Relaxed structures from a DFT study of an O vacancy holding one H in amorphous Ga-Zn oxide (Ga:Zn = 5:1)

They can include metastable forms and reference structures, such as a clean host or a free molecule. Learned potentials proposed many of the starting structures, and made any amorphous part.

A periodic cell (Ga60HO101Zn12, charge +1), relaxed in r2SCAN:
174
Lattice="12.8936 0 0 0 12.8936 0 0 0 12.8936" pbc="T T T"
O 5.952 0.186 0.008
O 3.628 5.456 0.073
O 9.336 1.131 0.18
O 11.94 2.64 0.152
O 2.1 2.917 0.189
O 3.722 11.718 0.195
Ga 7.474 1.225 0.256
Zn 7.22 7.578 0.321
O 12.844 7.725 0.279
O 1.085 0.048 0.433
Ga 5.389 5.064 0.506
Ga 12.124 9.501 0.536
O 0.717 5.327 0.684
O 3.361 8.759 0.667
Zn 10.047 12.33 0.833
O 11.549 11.216 0.941
Ga 2.374 4.516 1.066
O 7.803 9.369 1.146
O 10.562 8.487 1.232
O 5.9 6.695 1.335
Zn 2.294 1.35 1.391
O 8.58 4.006 1.352
O 11.003 5.991 1.408
Ga 4.859 12.467 1.4
O 0.749 10.111 1.585
O 5.581 3.758 1.67
Ga 12.829 6.657 1.819
Ga 0.202 11.943 1.784
Ga 12.168 2.256 1.941
Ga 2.245 9.175 2.025
O 7.247 1.454 2.094
O 11.62 0.498 2.265
Ga 9.984 4.713 2.281
O 8.813 11.926 2.318
O 3.854 0.782 2.374
Ga 7.172 3.32 2.353
O 1.521 7.51 2.649
O 0.978 2.202 2.663
Ga 8.409 10.166 2.719
O 2.666 4.638 2.831
O 11.26 3.532 2.92
Ga 10.319 7.534 2.915
O 5.582 11.775 2.931
Ga 5.631 6.914 3.088
Ga 7.984 0.302 3.348
H 4.004 7.122 3.422
O 3.219 9.838 3.406
O 9.297 6.004 3.464
Ga 2.631 6.268 3.481
O 12.067 7.161 3.548
O 1.068 12.333 3.543
O 9.542 9.017 3.664
Zn 5.072 10.091 3.691
O 6.14 8.479 3.861
Ga 4.743 0.337 4.006
Ga 11.081 0.33 4.011
O 7.585 3.414 4.134
Ga 1.045 1.174 4.199
O 9.435 1.154 4.243
O 6.076 5.659 4.312
O 7.857 10.666 4.466
Zn 2.242 10.976 4.606
O 6.726 0.39 4.737
Zn 12.005 3.471 4.703
Ga 0.475 7.894 4.668
O 0.577 9.742 4.723
O 4.73 2.085 4.759
Zn 8.095 5.269 4.822
O 12.232 1.491 4.937
O 1.829 6.632 5.096
O 11.007 11.796 5.107
Ga 6.476 2.429 5.268
O 3.742 12.279 5.26
Ga 9.106 9.472 5.464
O 1.921 1.911 5.696
Ga 6.386 8.271 5.706
Ga 12.087 10.446 5.669
Ga 9.457 2.185 5.798
Ga 4.985 5.348 5.758
O 10.377 3.743 5.852
Ga 7.144 11.603 5.942
Ga 3.645 2.725 6.141
O 3.247 4.579 6.059
O 12.883 4.558 6.065
O 8.134 7.961 6.1
O 10.849 9.133 6.129
O 5.835 10.068 6.063
O 5.637 3.793 6.494
Ga 1.587 5.398 6.494
O 5.174 7.039 6.495
O 2.946 9.822 6.507
O 7.794 2.451 6.551
O 0.334 7.881 6.66
O 8.013 5.335 6.78
O 8.637 10.75 6.837
Zn 11.173 12.709 7.016
Ga 11.312 4.77 7.073
O 10.622 6.481 7.117
Ga 3.729 12.737 7.052
O 9.735 0.995 7.214
O 6.813 12.809 7.347
Ga 1.181 1.465 7.366
Ga 1.833 8.703 7.385
Ga 4.543 9.948 7.405
O 12.378 11.204 7.351
Ga 11.555 8.04 7.458
O 4.028 1.586 7.555
O 1.936 12.649 7.572
Ga 8.818 6.748 7.669
Ga 6.982 4.18 7.782
O 12.388 1.109 8.003
Ga 8.072 1.216 8.024
O 2.842 7.291 7.99
O 4.58 11.589 8.213
O 1.178 5.35 8.33
Ga 4.723 6.96 8.387
Ga 8.575 10.068 8.512
Ga 0.883 11.471 8.507
O 1.802 2.711 8.57
O 5.255 8.714 8.624
O 5.998 5.525 8.759
O 8.804 8.281 8.754
O 11.573 4.287 8.857
O 1.449 9.758 8.9
O 7.367 2.799 8.965
Ga 6.269 12.173 9.029
O 11.868 8.412 9.171
Ga 0.497 3.843 9.315
O 9.003 5.809 9.43
O 7.048 10.545 9.398
Zn 3.424 1.882 9.525
Ga 2.131 6.391 9.491
O 9.992 10.832 9.544
O 8.061 0.239 9.633
Ga 12.303 0.882 9.828
O 3.858 6.1 9.984
O 5.514 0.62 10.067
O 0.481 12.304 10.148
Ga 10.462 5.017 10.205
O 4.749 3.155 10.276
Ga 5.191 4.906 10.348
Ga 5.799 9.379 10.349
Ga 10.932 9.41 10.328
Ga 6.368 2.227 10.41
O 0.007 2.428 10.562
Zn 8.473 7.329 10.559
Ga 0.977 9.255 10.644
Ga 9.385 12.307 10.551
O 10.714 0.73 10.744
O 1.398 7.432 10.836
O 3.022 0.524 10.997
O 0.904 4.746 10.979
O 5.03 10.928 11.037
O 4.369 8.512 11.219
O 9.801 3.721 11.333
O 11.344 6.204 11.402
O 7.173 8.658 11.45
O 12.318 9.774 11.494
O 2.064 10.477 11.501
Ga 4.661 12.662 11.53
O 9.793 8.655 11.573
Ga 1.696 12.301 11.693
O 6.272 5.249 11.793
Ga 0.256 6.307 11.911
Ga 10.414 2.151 12
O 7.219 2.592 11.97
Ga 0.583 3.225 12.123
O 8.91 11.507 12.132
Ga 3.739 10.017 12.199
Zn 8.162 4.433 12.285
Ga 8.452 9.78 12.34
Zn 3.657 7.228 12.359
O 8.653 6.436 12.495
Ga 10.375 7.095 12.812

A periodic cell (Ga60HO101Zn12, charge +1), relaxed in HSE06:
174
Lattice="12.8936 0 0 0 12.8936 0 0 0 12.8936" pbc="T T T"
O 5.959 0.19 0.003
O 3.636 5.46 0.079
O 9.334 1.124 0.159
Ga 7.478 1.231 0.245
O 11.942 2.634 0.151
O 2.088 2.93 0.189
O 3.737 11.725 0.185
Zn 7.223 7.587 0.337
O 12.84 7.733 0.269
O 1.103 0.041 0.433
Ga 5.393 5.062 0.507
Ga 12.121 9.508 0.534
O 0.718 5.344 0.677
O 3.365 8.787 0.681
Zn 10.039 12.325 0.834
O 11.556 11.225 0.934
Ga 2.368 4.528 1.056
O 10.573 8.485 1.234
O 7.82 9.375 1.153
O 5.887 6.701 1.339
Zn 2.297 1.361 1.393
O 8.591 4.013 1.358
O 11.008 6.002 1.414
Ga 4.862 12.482 1.39
O 0.74 10.11 1.586
O 5.604 3.766 1.668
Ga 12.831 6.673 1.809
Ga 0.206 11.946 1.776
Ga 12.168 2.258 1.94
Ga 2.228 9.172 2.027
O 7.269 1.46 2.081
O 11.622 0.504 2.267
Ga 7.187 3.319 2.35
Ga 9.994 4.722 2.282
O 8.822 11.927 2.34
O 3.867 0.79 2.37
O 1.526 7.5 2.631
O 0.975 2.199 2.663
Ga 8.422 10.168 2.728
O 2.668 4.647 2.815
O 11.267 3.539 2.912
Ga 10.329 7.535 2.916
O 5.565 11.766 2.914
Ga 5.615 6.902 3.092
Ga 7.989 0.315 3.347
O 3.197 9.825 3.41
O 9.31 6.005 3.466
Ga 2.614 6.264 3.484
H 3.989 7.122 3.458
O 12.077 7.176 3.542
O 1.064 12.34 3.534
Zn 5.052 10.074 3.635
O 9.545 9.011 3.664
O 6.104 8.468 3.868
Ga 4.747 0.328 4.001
Ga 11.078 0.336 4.006
O 7.576 3.418 4.13
Ga 1.036 1.174 4.196
O 9.436 1.158 4.247
O 6.068 5.664 4.321
O 7.849 10.64 4.469
Zn 2.232 10.981 4.594
O 6.72 0.381 4.717
Zn 11.996 3.473 4.704
Ga 0.462 7.897 4.688
O 0.566 9.741 4.739
O 4.731 2.075 4.761
Zn 8.091 5.277 4.824
O 12.228 1.497 4.924
O 1.806 6.623 5.093
O 11.026 11.813 5.109
Ga 6.472 2.43 5.26
O 3.736 12.284 5.253
Ga 9.096 9.443 5.465
O 1.91 1.904 5.696
Ga 6.375 8.268 5.707
Ga 12.076 10.447 5.679
Ga 9.452 2.19 5.799
Ga 4.983 5.346 5.766
O 10.38 3.739 5.861
Ga 7.146 11.573 5.944
O 3.245 4.572 6.045
Ga 3.635 2.717 6.122
O 12.877 4.564 6.067
O 8.121 7.94 6.086
O 10.845 9.128 6.127
O 5.848 10.053 6.096
O 7.786 2.435 6.538
O 5.636 3.792 6.49
Ga 1.586 5.385 6.49
O 5.173 7.031 6.506
O 2.951 9.823 6.536
O 0.333 7.892 6.668
O 8.015 5.324 6.79
O 8.633 10.718 6.836
Ga 3.721 12.731 7.044
Zn 11.189 12.732 7
Ga 11.311 4.772 7.075
O 10.618 6.478 7.123
O 9.743 1.012 7.214
O 6.836 12.795 7.335
Ga 1.197 1.46 7.376
Ga 1.832 8.709 7.4
Ga 4.549 9.947 7.421
O 12.374 11.207 7.354
O 3.999 1.583 7.541
Ga 11.55 8.037 7.454
O 1.934 12.642 7.575
Ga 8.816 6.733 7.68
Ga 6.972 4.176 7.781
O 12.405 1.102 8.009
Ga 8.08 1.21 8.015
O 2.842 7.301 8.001
O 4.592 11.6 8.198
O 1.202 5.34 8.328
Ga 4.723 6.961 8.394
Ga 8.564 10.056 8.516
Ga 0.873 11.475 8.51
O 1.794 2.705 8.585
O 5.242 8.713 8.645
O 8.758 8.268 8.749
O 5.994 5.518 8.76
O 7.369 2.791 8.949
O 11.583 4.301 8.857
O 1.421 9.76 8.906
Ga 6.277 12.175 9.015
O 11.832 8.407 9.165
Ga 0.499 3.848 9.318
O 9.016 5.811 9.439
O 7.04 10.546 9.394
Zn 3.428 1.893 9.526
Ga 2.136 6.395 9.49
O 8.072 0.234 9.619
O 9.975 10.817 9.551
Ga 12.309 0.885 9.831
O 3.861 6.096 9.975
O 5.535 0.615 10.067
Ga 10.468 5.015 10.208
O 0.493 12.315 10.15
O 4.764 3.156 10.268
Ga 5.192 4.908 10.348
Ga 10.93 9.411 10.332
Ga 6.377 2.227 10.399
Ga 5.801 9.381 10.359
Ga 9.386 12.305 10.546
O 12.891 2.434 10.562
Zn 8.477 7.333 10.566
O 10.718 0.725 10.737
Ga 0.98 9.257 10.652
O 1.377 7.43 10.819
O 3.038 0.524 10.996
O 0.892 4.746 10.981
O 5.021 10.926 11.03
O 4.388 8.512 11.249
O 9.813 3.716 11.332
O 11.339 6.2 11.411
O 7.177 8.671 11.461
O 12.318 9.774 11.49
O 2.068 10.479 11.502
Ga 4.674 12.66 11.522
O 9.796 8.657 11.578
Ga 1.714 12.305 11.691
O 6.268 5.24 11.795
Ga 0.249 6.311 11.906
Ga 10.421 2.144 11.992
O 7.224 2.59 11.957
Ga 0.576 3.229 12.12
O 8.917 11.502 12.126
Ga 3.741 10.025 12.198
Zn 8.173 4.432 12.286
Ga 8.457 9.781 12.342
Zn 3.686 7.247 12.415
O 8.653 6.446 12.505
Ga 10.376 7.098 12.816

A periodic cell (Ga60HO101Zn12, net moment 1 μB), relaxed in r2SCAN:
174
Lattice="12.8936 0 0 0 12.8936 0 0 0 12.8936" pbc="T T T"
O 5.951 0.217 0.029
O 11.922 2.483 0.143
O 9.328 1.103 0.185
O 2.122 2.897 0.187
O 0.491 4.96 0.228
O 3.562 5.565 0.162
O 3.75 11.744 0.191
Ga 7.479 1.234 0.265
Zn 7.267 7.602 0.336
O 1.084 0.061 0.437
O 0.234 7.54 0.444
Ga 5.342 5.138 0.514
O 3.441 8.783 0.631
Ga 12.275 9.382 0.598
Zn 10.092 12.291 0.827
Ga 2.226 4.581 0.914
O 11.57 11.109 0.965
O 7.912 9.36 1.122
O 10.707 8.387 1.208
O 5.969 6.702 1.327
Zn 2.279 1.346 1.419
O 8.514 4.055 1.357
O 11.086 5.862 1.367
Ga 4.861 12.466 1.434
O 0.862 10.137 1.538
O 5.472 3.858 1.736
Ga 0.2 11.917 1.769
Ga 12.123 2.195 1.936
Ga 0.021 6.331 1.862
Ga 2.46 9.384 2.029
O 7.219 1.514 2.089
O 11.58 0.443 2.256
Ga 7.096 3.368 2.34
Ga 9.956 4.707 2.27
O 8.804 11.944 2.283
O 3.844 0.786 2.394
O 1.615 5.37 2.471
O 0.942 2.243 2.67
Ga 8.465 10.177 2.701
O 11.188 3.468 2.885
Ga 10.471 7.553 2.942
O 5.786 11.94 2.925
Ga 5.424 7.022 3.013
O 1.938 7.974 3.089
O 3.409 10.431 3.171
Ga 7.832 0.239 3.315
O 9.431 6.034 3.479
Ga 2.802 6.39 3.518
O 12.255 7.205 3.465
O 1.041 12.385 3.498
O 9.602 9.024 3.643
O 6.019 8.587 3.757
Zn 5.169 10.303 3.882
Ga 10.98 0.294 3.989
Ga 4.747 0.402 4.03
O 7.49 3.546 4.114
H 3.943 5.251 4.096
O 9.34 1.126 4.207
Ga 0.971 1.187 4.201
O 7.916 10.72 4.444
O 6.241 6.107 4.45
Ga 0.696 8.01 4.583
Zn 2.241 11.074 4.55
O 4.668 2.159 4.749
Zn 11.926 3.445 4.657
O 0.615 9.882 4.731
O 6.677 0.479 4.781
Zn 8.125 5.37 4.807
O 12.147 1.466 4.912
O 1.855 6.571 5.128
O 10.979 11.789 5.121
Ga 6.434 2.504 5.249
O 3.772 12.311 5.284
Ga 6.372 8.014 5.52
Ga 9.11 9.471 5.453
Ga 4.847 5.38 5.622
O 1.883 1.877 5.694
Ga 9.397 2.187 5.736
Ga 12.094 10.464 5.701
O 10.3 3.758 5.794
O 12.817 4.468 6.014
O 5.872 10.061 5.96
Ga 7.16 11.576 5.967
O 8.125 7.962 6.051
O 10.85 9.147 6.136
Ga 3.609 2.702 6.191
O 3.182 4.492 6.289
O 5.64 3.893 6.407
Ga 1.519 5.318 6.418
O 7.757 2.478 6.527
O 5.043 7.034 6.494
O 3.015 9.774 6.491
O 0.381 8.015 6.595
O 8.057 5.351 6.783
O 8.656 10.742 6.84
Ga 11.267 4.749 7.029
Zn 11.174 12.771 6.997
O 10.647 6.486 7.09
Ga 3.756 12.702 7.091
O 9.727 1.044 7.18
Ga 4.635 9.897 7.341
Ga 1.184 1.458 7.376
Ga 11.62 8.028 7.413
Ga 1.88 8.711 7.419
O 12.358 11.27 7.369
O 6.84 12.803 7.351
O 4.045 1.563 7.579
O 1.956 12.654 7.612
Ga 6.955 4.222 7.732
Ga 8.844 6.764 7.656
O 12.394 1.148 8.036
Ga 8.069 1.247 8.002
O 1.068 5.425 8.196
O 2.829 7.342 8.151
O 4.641 11.535 8.201
Ga 4.69 6.967 8.397
Ga 8.636 10.064 8.514
Ga 0.853 11.512 8.537
O 1.8 2.715 8.569
O 5.35 8.695 8.59
O 8.835 8.279 8.741
O 11.532 4.264 8.818
O 5.995 5.536 8.757
O 7.349 2.827 8.932
O 1.44 9.811 8.9
Ga 6.313 12.162 9.034
O 11.903 8.38 9.142
Ga 0.496 3.902 9.227
O 9.01 5.818 9.432
O 7.117 10.55 9.413
Zn 3.42 1.903 9.532
Ga 2.089 6.252 9.526
O 8.114 0.253 9.608
O 10.061 10.8 9.564
Ga 12.337 0.977 9.867
O 3.859 6.082 10.036
O 5.562 0.612 10.065
Ga 10.463 5.01 10.181
O 0.488 12.371 10.186
O 4.759 3.146 10.283
Ga 5.205 4.9 10.333
Ga 5.837 9.379 10.317
Ga 10.999 9.351 10.343
Ga 6.386 2.235 10.394
Ga 9.432 12.304 10.522
O 12.883 2.581 10.574
Zn 8.495 7.337 10.55
Ga 1.087 9.276 10.647
O 10.73 0.76 10.731
O 1.109 4.942 10.686
O 1.536 7.486 10.897
O 3.062 0.544 10.996
O 4.376 8.55 11.144
O 5.127 10.947 11.066
O 11.369 6.244 11.347
O 9.825 3.749 11.366
O 7.202 8.656 11.443
O 2.131 10.531 11.482
Ga 4.702 12.681 11.539
O 9.825 8.629 11.57
O 12.399 9.594 11.551
Ga 1.737 12.337 11.71
O 6.248 5.225 11.811
Ga 0.281 6.344 11.813
Ga 10.378 2.142 12.005
O 7.246 2.592 11.954
O 8.96 11.508 12.105
Ga 0.523 3.274 12.186
Zn 3.48 7.273 12.182
Ga 3.813 10.04 12.181
Zn 8.142 4.443 12.28
Ga 8.499 9.783 12.299
O 8.677 6.422 12.499
Ga 10.403 7.021 12.818

A periodic cell (Ga60HO101Zn12, net moment 1 μB), relaxed in HSE06:
174
Lattice="12.8936 0 0 0 12.8936 0 0 0 12.8936" pbc="T T T"
O 9.345 1.093 0.155
Ga 7.513 1.292 0.179
O 11.932 2.427 0.177
O 0.509 4.922 0.194
O 3.572 5.577 0.165
O 3.856 11.769 0.204
O 2.131 2.876 0.254
O 0.261 7.519 0.446
Zn 7.292 7.639 0.375
O 1.119 0.036 0.451
Ga 5.355 5.17 0.513
Ga 12.297 9.372 0.608
O 3.443 8.827 0.673
Zn 10.098 12.284 0.822
Ga 2.238 4.589 0.9
O 11.591 11.102 0.935
O 10.748 8.363 1.216
O 7.978 9.397 1.151
O 8.538 4.068 1.343
O 5.984 6.722 1.342
O 11.115 5.835 1.362
Ga 5.028 12.508 1.391
Zn 2.279 1.307 1.481
O 0.858 10.126 1.574
O 5.497 3.868 1.704
Ga 0.198 11.909 1.772
Ga 0.016 6.335 1.865
O 7.244 1.539 1.982
Ga 12.098 2.167 1.978
Ga 2.472 9.42 2.066
O 11.569 0.416 2.258
Ga 7.117 3.372 2.308
Ga 9.967 4.711 2.276
O 3.93 0.735 2.374
O 1.615 5.404 2.438
O 8.998 11.979 2.454
O 6.176 11.773 2.606
O 0.909 2.196 2.723
Ga 8.49 10.227 2.736
O 11.167 3.45 2.903
Ga 10.483 7.564 2.947
Ga 5.425 7.01 3.029
Ga 7.655 0.198 3.224
O 1.998 8.025 3.159
O 3.46 10.499 3.155
O 9.444 6.052 3.464
Ga 2.775 6.389 3.535
O 12.27 7.236 3.452
Zn 5.297 10.315 3.537
O 1.061 12.375 3.483
O 9.608 9.028 3.643
O 5.988 8.579 3.781
Ga 10.752 0.189 3.894
Ga 4.539 0.648 4.099
O 7.454 3.612 4.081
H 3.908 5.26 4.123
Ga 0.841 1.128 4.247
O 9.181 1.1 4.184
O 6.381 0.73 4.51
O 6.197 6.121 4.481
O 7.88 10.675 4.499
Ga 0.697 8.032 4.591
Zn 2.274 11.073 4.559
O 4.456 2.394 4.726
Zn 11.874 3.368 4.697
Zn 8.099 5.429 4.809
O 0.631 9.896 4.769
O 11.996 1.361 4.899
O 1.781 6.537 5.105
O 10.932 11.739 5.077
Ga 6.324 2.592 5.163
O 3.698 12.405 5.286
Ga 9.153 9.356 5.458
Ga 6.347 8.031 5.559
O 1.763 1.875 5.725
Ga 9.294 2.199 5.663
Ga 4.801 5.403 5.657
Ga 12.077 10.47 5.699
O 10.257 3.734 5.798
O 12.782 4.421 6.035
O 8.131 7.876 6.012
O 10.904 9.081 6.103
O 5.922 9.896 6.125
Ga 7.206 11.285 6.116
Ga 3.475 2.758 6.236
O 7.649 2.412 6.446
O 5.617 3.929 6.407
O 3.134 4.546 6.359
Ga 1.453 5.332 6.428
O 5.025 7.037 6.533
O 0.402 8.011 6.608
O 3.004 9.816 6.555
Zn 11.236 0.011 6.838
O 8.079 5.304 6.796
O 8.747 10.582 6.887
Ga 11.235 4.698 7.043
O 9.715 1.082 7.105
O 10.646 6.445 7.121
Ga 3.731 12.709 7.106
O 6.882 12.701 7.243
O 12.361 11.347 7.318
Ga 1.18 1.462 7.435
Ga 11.639 7.977 7.407
Ga 4.612 9.864 7.419
Ga 1.863 8.739 7.452
O 3.999 1.583 7.558
Ga 6.936 4.2 7.711
Ga 8.847 6.696 7.701
O 1.957 12.673 7.69
Ga 8.063 1.211 7.911
O 12.386 1.179 8.062
O 1.035 5.467 8.201
O 2.823 7.389 8.184
O 4.666 11.552 8.17
Ga 4.689 6.953 8.422
Ga 0.806 11.53 8.545
O 1.8 2.747 8.587
Ga 8.668 9.992 8.585
O 5.307 8.679 8.676
O 11.542 4.241 8.834
O 6.023 5.521 8.763
O 8.76 8.206 8.771
O 7.362 2.782 8.862
O 1.377 9.83 8.926
Ga 6.342 12.147 8.993
O 11.86 8.355 9.131
Ga 0.508 3.938 9.249
O 7.117 10.527 9.386
O 8.131 0.198 9.514
Zn 3.427 1.933 9.535
O 9.03 5.781 9.471
Ga 2.095 6.277 9.526
O 10.069 10.762 9.61
Ga 12.332 1.004 9.884
O 5.586 0.608 10.005
O 3.874 6.069 10
Ga 10.499 5.003 10.198
O 0.476 12.394 10.203
Ga 6.405 2.231 10.331
O 4.79 3.151 10.268
Ga 5.226 4.907 10.336
Ga 11.042 9.333 10.373
Ga 5.858 9.378 10.358
Ga 9.435 12.303 10.501
O 0.022 2.593 10.609
Zn 8.511 7.318 10.588
O 10.716 0.776 10.712
O 1.146 4.997 10.662
Ga 1.144 9.296 10.688
O 1.579 7.51 10.929
O 3.076 0.555 10.989
O 5.125 10.961 11.026
O 4.44 8.555 11.252
O 9.886 3.765 11.407
O 11.397 6.251 11.352
O 7.239 8.688 11.478
O 2.177 10.561 11.504
Ga 4.72 12.692 11.496
O 9.86 8.631 11.593
O 12.442 9.581 11.563
Ga 1.749 12.359 11.7
O 7.318 2.62 11.848
O 6.256 5.238 11.814
Ga 0.309 6.334 11.811
Ga 10.398 2.142 12.009
O 8.966 11.522 12.097
Zn 3.449 7.317 12.248
Ga 3.857 10.073 12.221
Ga 0.526 3.207 12.255
Zn 8.168 4.465 12.267
Ga 8.547 9.79 12.318
O 8.695 6.444 12.519
O 5.981 0.305 12.82
Ga 10.432 7.007 12.826

A periodic cell (Ga60HO101Zn12, charge -1), relaxed in r2SCAN:
174
Lattice="12.8936 0 0 0 12.8936 0 0 0 12.8936" pbc="T T T"
O 5.952 0.207 0.045
O 11.935 2.506 0.141
O 3.574 5.551 0.132
O 9.333 1.11 0.174
O 2.132 2.913 0.17
O 0.509 4.974 0.228
O 3.744 11.731 0.203
Ga 7.481 1.23 0.265
O 1.086 0.087 0.422
O 0.22 7.583 0.425
Zn 7.284 7.597 0.39
Ga 5.359 5.169 0.524
O 3.395 8.769 0.617
Ga 12.254 9.427 0.573
Zn 10.069 12.295 0.81
Ga 2.232 4.594 0.925
O 11.568 11.158 0.923
O 7.9 9.373 1.115
O 10.708 8.438 1.217
Zn 2.296 1.372 1.39
O 8.557 4.044 1.351
O 11.127 5.946 1.427
O 5.955 6.724 1.35
Ga 4.855 12.461 1.444
O 0.849 10.188 1.501
O 5.516 3.821 1.67
Ga 0.193 11.959 1.754
Ga 12.155 2.215 1.929
Ga 0.168 6.53 1.979
Ga 2.393 9.348 2.016
O 7.245 1.503 2.092
Ga 10.005 4.722 2.249
O 11.604 0.462 2.259
Ga 7.123 3.366 2.327
O 8.786 11.94 2.257
O 3.832 0.792 2.388
O 1.68 5.379 2.492
O 0.972 2.252 2.664
Ga 8.448 10.169 2.706
O 11.205 3.466 2.882
Ga 10.454 7.525 2.938
O 1.659 7.897 2.916
Ga 5.248 7.041 3.012
O 5.688 11.9 2.968
Ga 7.908 0.265 3.327
O 3.361 10.237 3.261
Ga 2.905 6.518 3.432
O 9.428 5.997 3.483
O 1.043 12.392 3.496
O 12.189 7.183 3.577
O 9.56 8.985 3.643
O 6.044 8.554 3.785
Ga 11.045 0.326 4.005
Ga 4.715 0.37 4.033
Zn 5.144 10.247 3.975
O 7.498 3.489 4.108
O 9.394 1.141 4.216
Ga 1.016 1.202 4.2
H 3.997 4.844 4.219
O 6.3 6.065 4.383
O 7.963 10.757 4.44
Zn 11.966 3.49 4.641
Ga 0.677 7.988 4.613
Zn 2.224 11.065 4.56
O 6.729 0.455 4.775
O 4.678 2.092 4.803
Zn 8.149 5.279 4.789
O 0.611 9.865 4.755
O 12.193 1.509 4.91
O 1.955 6.621 5.094
O 11.016 11.819 5.131
Ga 6.445 2.465 5.262
O 3.682 12.338 5.28
Ga 6.456 7.706 5.402
Ga 4.796 5.272 5.519
Ga 9.075 9.489 5.453
O 1.894 1.895 5.706
Ga 12.088 10.462 5.708
Ga 9.434 2.194 5.754
O 10.334 3.766 5.796
O 5.815 10.307 5.915
Ga 7.152 11.652 5.942
O 12.837 4.556 5.974
O 8.119 7.979 6.098
O 10.831 9.159 6.136
Ga 3.624 2.714 6.237
O 5.637 3.844 6.411
Ga 1.562 5.372 6.416
O 5.064 6.919 6.444
O 7.79 2.49 6.525
O 3.164 4.471 6.505
O 3.032 9.77 6.495
O 0.388 7.984 6.605
O 8.05 5.358 6.776
O 8.643 10.777 6.839
Ga 11.298 4.782 7.016
Zn 11.153 12.738 7.033
O 10.64 6.5 7.095
Ga 3.731 12.686 7.095
O 9.736 1.043 7.197
Ga 4.677 9.92 7.303
Ga 1.18 1.456 7.373
Ga 11.613 8.04 7.408
Ga 1.899 8.706 7.413
O 12.335 11.237 7.398
O 6.83 12.861 7.365
O 4.019 1.539 7.612
O 1.927 12.638 7.599
Ga 6.939 4.23 7.721
Ga 8.838 6.773 7.662
O 12.387 1.134 8.031
Ga 8.073 1.268 8.015
O 2.832 7.313 8.116
O 1.024 5.45 8.195
O 4.616 11.54 8.229
Ga 4.697 6.935 8.328
O 5.349 8.679 8.546
Ga 8.615 10.074 8.502
Ga 0.844 11.501 8.544
O 1.769 2.688 8.604
O 11.52 4.27 8.806
O 6.009 5.538 8.764
O 8.845 8.294 8.751
O 7.344 2.84 8.933
O 1.442 9.8 8.895
Ga 6.296 12.179 9.019
O 11.898 8.39 9.137
Ga 0.485 3.91 9.219
O 9.01 5.834 9.44
O 7.089 10.558 9.395
Zn 3.417 1.905 9.546
Ga 2.087 6.243 9.513
O 8.117 0.268 9.616
O 10.044 10.811 9.557
Ga 12.341 0.986 9.865
O 3.857 6.079 10.016
O 5.569 0.612 10.089
Ga 10.466 5.021 10.182
O 0.491 12.378 10.185
O 4.761 3.153 10.286
Ga 5.207 4.911 10.339
Ga 5.82 9.369 10.293
Ga 10.979 9.357 10.329
Ga 6.386 2.243 10.397
Ga 9.429 12.313 10.523
O 12.843 2.598 10.576
Zn 8.49 7.34 10.57
Ga 1.079 9.267 10.643
O 10.737 0.758 10.736
O 1.107 4.929 10.684
O 1.524 7.477 10.885
O 3.069 0.538 11.006
O 4.355 8.551 11.124
O 5.13 10.933 11.088
O 9.825 3.755 11.361
O 11.371 6.247 11.358
O 7.186 8.65 11.434
O 12.388 9.618 11.527
O 2.125 10.53 11.472
Ga 4.708 12.668 11.548
O 9.82 8.642 11.572
Ga 1.737 12.335 11.708
O 6.264 5.238 11.808
Ga 0.282 6.342 11.835
Ga 10.395 2.152 12.004
O 7.251 2.589 11.955
O 8.933 11.512 12.097
Ga 0.536 3.312 12.167
Zn 3.487 7.257 12.161
Ga 3.801 10.031 12.183
Zn 8.146 4.451 12.287
Ga 8.474 9.783 12.287
O 8.697 6.436 12.527
Ga 10.431 7.037 12.847
